Relaxed point defects in HfTi3N4 (Cmmm)

Each is one defect in a periodic cell, named by the atoms that it adds and removes. Nearby atoms may have rearranged, and its site needn't be the most stable one. Unless it was free, the lattice is the bulk crystal's, which may come from another functional.

As in place of one N atom (AsHf12N47Ti36), relaxed in r2SCAN:
96
Lattice="6.0981 -8.6307 0 6.0981 8.6307 0 -6.0981 0 9.1806" pbc="T T T"
As 6.101 -6.369 0.001
Hf 3.07 -4.329 0.001
Hf 9.132 -4.329 0.001
Ti 6.101 -4.041 0.001
N 3.053 -2.132 0.001
N 6.101 -2.08 0.001
N 9.148 -2.132 0.001
Ti 3.051 0.008 0.001
Hf 6.101 0.021 0.001
Ti 9.15 0.008 0.001
N 3.094 2.114 0.001
N 9.108 2.114 0.001
N 6.101 2.205 0.001
Ti 6.101 4.317 0.001
N 6.101 6.361 0.001
Hf 6.1 8.454 0.001
N 4.609 -4.281 1.545
N 7.593 -4.281 1.545
Ti 4.574 -2.132 1.534
Ti 7.628 -2.132 1.535
N 1.587 -0.035 1.54
N 4.536 0.017 1.54
N 7.666 0.017 1.54
N 10.614 -0.035 1.54
Ti 4.598 2.174 1.531
Ti 7.604 2.173 1.531
N 4.617 4.315 1.533
N 7.584 4.315 1.533
Ti 1.539 -2.171 1.552
Ti 4.564 6.46 1.552
Ti 4.41 -6.538 1.667
Ti 1.693 2.093 1.667
Ti 6.101 -4.307 3.048
N 2.998 -6.502 3.107
Hf 3.048 -4.299 3.067
N 0.003 -2.193 3.068
N 6.101 -2.183 3.058
N 3.058 -2.125 3.07
Hf 0.003 0.001 3.053
Ti 3.054 -0.018 3.072
Hf 6.101 0.003 3.07
Ti 9.148 -0.018 3.072
N 3.105 2.129 3.107
N 0.002 2.185 3.088
N 6.101 2.193 3.066
Hf 3.055 4.331 3.067
Ti 6.101 4.313 3.07
N 3.045 6.506 3.07
N 1.479 -4.312 4.598
N 4.624 -4.312 4.584
Ti -1.512 -2.158 4.593
Ti 1.517 -2.159 4.593
Ti 4.586 -2.158 4.59
Ti 7.615 -2.159 4.589
N -1.56 -0.006 4.584
N 1.566 -0.006 4.584
N 4.538 -0.006 4.598
N 7.664 -0.006 4.598
Ti -1.532 2.161 4.617
Ti 1.537 2.162 4.617
Ti 4.566 2.161 4.565
Ti 7.635 2.162 4.565
N 1.479 4.319 4.584
N 4.624 4.319 4.599
N 3.105 -6.502 6.076
Ti 0.003 -4.307 6.135
Hf 3.055 -4.299 6.115
N 0.003 -2.183 6.124
N 6.101 -2.193 6.115
N 3.045 -2.125 6.113
Ti -3.044 -0.018 6.111
Hf 0.003 0.003 6.112
Ti 3.05 -0.018 6.11
Hf 6.101 0.001 6.129
N 2.998 2.129 6.076
N 0.003 2.193 6.117
N 6.1 2.185 6.095
Ti 0.002 4.313 6.112
Hf 3.048 4.332 6.115
N 3.058 6.506 6.113
Ti 1.693 -6.538 7.516
Ti 4.41 2.093 7.516
N -1.49 -4.281 7.637
N 1.495 -4.281 7.637
Ti 4.564 -2.171 7.631
Ti -1.524 -2.132 7.648
Ti 1.53 -2.132 7.648
N -4.511 -0.035 7.643
N -1.563 0.018 7.642
N 1.568 0.017 7.642
N 4.516 -0.035 7.643
N -1.481 4.315 7.65
N 1.486 4.315 7.65
Ti 1.539 6.46 7.631
Ti -1.501 2.174 7.651
Ti 1.506 2.173 7.652
